Relaxed surfaces of MnNaCa6W8O32 (P1)

Miller indices refer to the conventional cell with roughly a = 7.3 Å, b = 7.3 Å, c = 11.2 Å, alpha = 90.0°, beta = 90.0°, gamma = 90.0°. A slab's termination, or an adsorbate's site, needn't be the most stable one. Unless it was free, the lattice is the bulk crystal's, which may come from another functional.

A (001) slab with H added as an adsorbate (Ca6HMnNaO32W8, net moment 5 μB), relaxed in r2SCAN+rVV10+U with the first 16 atoms held:
49
Lattice="0.0146 7.3467 0 -7.3527 0 0 0 0 25.583" pbc="T T F"
O -0.203 1.488 6.276
O -3.089 1.892 6.291
O -3.886 5.174 6.284
O -6.763 5.568 6.284
Ca -5.319 1.684 7.289
W -1.641 1.685 7.276
W -5.326 5.363 7.283
Ca -1.652 5.357 7.289
O -1.933 0.138 8.181
O -1.376 3.232 8.187
O -5.603 3.803 8.172
O -5.049 6.911 8.198
O -6.893 1.323 9.074
O -3.793 2.046 9.129
O -3.213 5.002 9.077
O -0.073 5.703 9.069
Ca -7.154 3.513 10.036
W -7.146 7.184 10.04
Ca -3.475 7.2 10.032
W -3.486 3.535 10.074
O -1.28 0.166 10.998
O -2.003 3.198 11.019
O -4.962 3.823 11.049
O -5.673 6.893 11.014
O -3.086 5.588 11.82
O -3.888 1.435 11.931
O -0.173 5.079 11.878
O -6.77 1.959 11.95
Ca -1.647 1.7 12.877
W -1.643 5.348 12.861
Ca -5.295 5.362 12.863
W -5.329 1.67 12.954
O -1.274 6.88 13.746
O -5.685 0.153 13.821
O -1.707 3.852 13.836
O -5.322 3.193 13.978
O -3.55 5.668 14.488
O -3.322 1.36 14.574
O -0.085 1.89 14.93
O -6.751 5.172 14.855
Mn -7.231 7.164 15.37
Na -3.359 3.511 15.537
W -3.318 7.149 15.512
W -6.866 3.498 15.568
O -1.779 6.996 16.423
O -4.701 7.2 16.571
O -5.577 3.315 16.688
O -1.026 3.786 16.695
H -0.99 4.461 17.384

A (001) slab with H added as an adsorbate (Ca6HMnNaO32W8, net moment 5 μB), relaxed in r2SCAN+rVV10+U with the first 16 atoms held:
49
Lattice="0.0146 7.3467 0 -7.3527 0 0 0 0 25.583" pbc="T T F"
O -0.203 1.488 6.276
O -3.089 1.892 6.291
O -3.886 5.174 6.284
O -6.763 5.568 6.284
Ca -5.319 1.684 7.289
W -1.641 1.685 7.276
W -5.326 5.363 7.283
Ca -1.652 5.357 7.289
O -1.933 0.138 8.181
O -1.376 3.232 8.187
O -5.603 3.803 8.172
O -5.049 6.911 8.198
O -6.893 1.323 9.074
O -3.793 2.046 9.129
O -3.213 5.002 9.077
O -0.073 5.703 9.069
Ca -7.164 3.504 10.027
W -7.159 7.186 10.043
Ca -3.493 7.205 10.034
W -3.498 3.538 10.076
O -1.31 0.149 10.993
O -4.991 3.847 11.004
O -5.68 6.891 11.004
O -2.024 3.245 11.07
O -0.159 5.117 11.837
O -3.117 5.576 11.833
O -3.914 1.448 11.91
O -6.812 1.94 11.903
Ca -5.297 5.344 12.832
W -1.629 5.346 12.821
W -5.374 1.659 12.932
Ca -1.683 1.688 12.87
O -1.265 6.835 13.724
O -5.716 0.131 13.817
O -5.327 3.179 13.894
O -1.45 3.913 13.914
O -3.569 5.587 14.479
O -3.375 1.309 14.564
O -0.259 1.787 14.824
O -6.696 5.25 15.153
W -3.428 7.097 15.489
Mn 0.007 7.237 15.465
W -0.01 3.398 15.65
H -5.863 5.375 15.643
Na -3.634 3.378 15.729
O -1.914 7.009 16.42
O -4.864 7.075 16.501
O -6.003 3.137 16.687
O -1.378 3.596 16.681

A (001) slab with H added as an adsorbate (Ca6HMnNaO32W8, net moment 5 μB), relaxed in r2SCAN+rVV10+U with the first 16 atoms held:
49
Lattice="0.0146 7.3467 0 -7.3527 0 0 0 0 25.583" pbc="T T F"
O -0.203 1.488 6.276
O -3.089 1.892 6.291
O -3.886 5.174 6.284
O -6.763 5.568 6.284
Ca -5.319 1.684 7.289
W -1.641 1.685 7.276
W -5.326 5.363 7.283
Ca -1.652 5.357 7.289
O -1.933 0.138 8.181
O -1.376 3.232 8.187
O -5.603 3.803 8.172
O -5.049 6.911 8.198
O -6.893 1.323 9.074
O -3.793 2.046 9.129
O -3.213 5.002 9.077
O -0.073 5.703 9.069
Ca -7.16 3.513 10.036
W -7.155 7.187 10.04
Ca -3.492 7.198 10.035
W -3.496 3.536 10.072
O -1.303 0.155 10.98
O -2.02 3.22 11.042
O -4.974 3.851 11.025
O -5.696 6.875 11.028
O -3.899 1.413 11.906
O -6.787 1.952 11.912
O -0.197 5.074 11.908
O -3.084 5.577 11.866
Ca -1.663 1.699 12.829
W -5.343 1.675 12.929
Ca -5.296 5.36 12.904
W -1.646 5.357 12.903
O -1.25 6.905 13.706
O -5.651 0.163 13.868
O -5.205 3.192 13.87
O -1.584 3.846 13.942
O -3.472 5.672 14.514
O -3.256 1.373 14.575
O -0.136 1.884 14.775
O -6.83 5.162 14.89
Mn -7.2 7.197 15.346
Na -3.56 3.509 15.547
W -0.029 3.541 15.519
W -3.254 7.185 15.526
O -1.7 7.098 16.408
O -1.315 3.698 16.646
O -4.61 7.272 16.621
O -5.885 3.248 16.671
H -5.99 2.762 17.495
